Relaxed surfaces of HfTe4 (P21/m)

Miller indices refer to the conventional cell with roughly a = 9.9 Å, b = 4.0 Å, c = 8.9 Å, beta = 100.0°. A slab's termination, or an adsorbate's site, needn't be the most stable one. Unless it was free, the lattice is the bulk crystal's, which may come from another functional.

A (001) slab (4 Hf and 16 Te atoms), relaxed in r2SCAN:
20
Lattice="4.013 0 0 0 9.9651 0 0 0 30.6401" pbc="T T F"
Te 1.003 2.176 7.539
Te 1.003 4.877 7.975
Hf 3.01 3.254 9.426
Te 3.01 0.284 10.182
Te 1.003 7.59 10.434
Te 3.01 5.651 11.296
Te 1.003 2.994 11.576
Hf 1.003 0.018 12.323
Te 3.01 8.331 13.722
Te 3.01 1.052 14.257
Te 1.003 3.83 16.383
Te 1.003 6.517 16.918
Hf 3.01 4.865 18.317
Te 3.01 1.888 19.064
Te 1.003 9.196 19.344
Te 3.01 7.257 20.207
Te 1.003 4.598 20.458
Hf 1.003 1.629 21.214
Te 3.01 0.005 22.665
Te 3.01 2.706 23.101

A (102) slab (6 Hf and 24 Te atoms), relaxed in r2SCAN:
30
Lattice="4.013 0 0 0 23.316 0 0 0 26.6569" pbc="T T F"
Te 1.003 20.676 7.298
Te 3.01 3.589 7.67
Te 1.003 18.037 8.008
Te 1.003 0.992 8.499
Hf 3.01 19.797 9.289
Hf 1.003 3.64 9.764
Te 3.01 22.761 9.964
Te 3.01 17.405 11.208
Te 3.01 5.258 11.274
Te 1.003 20.444 11.345
Te 1.003 11.588 11.406
Te 3.01 2.497 11.576
Te 1.003 8.939 12.11
Te 1.003 15.095 12.541
Hf 1.003 18.06 13.264
Hf 3.01 10.709 13.393
Te 3.01 13.673 14.116
Te 3.01 19.83 14.547
Te 1.003 2.955 15.081
Te 3.01 8.324 15.312
Te 3.01 17.181 15.251
Te 1.003 0.195 15.383
Te 1.003 11.364 15.449
Te 1.003 6.008 16.693
Hf 3.01 1.813 16.893
Hf 1.003 8.972 17.367
Te 3.01 4.46 18.158
Te 3.01 10.731 18.649
Te 1.003 1.864 18.987
Te 3.01 8.093 19.359
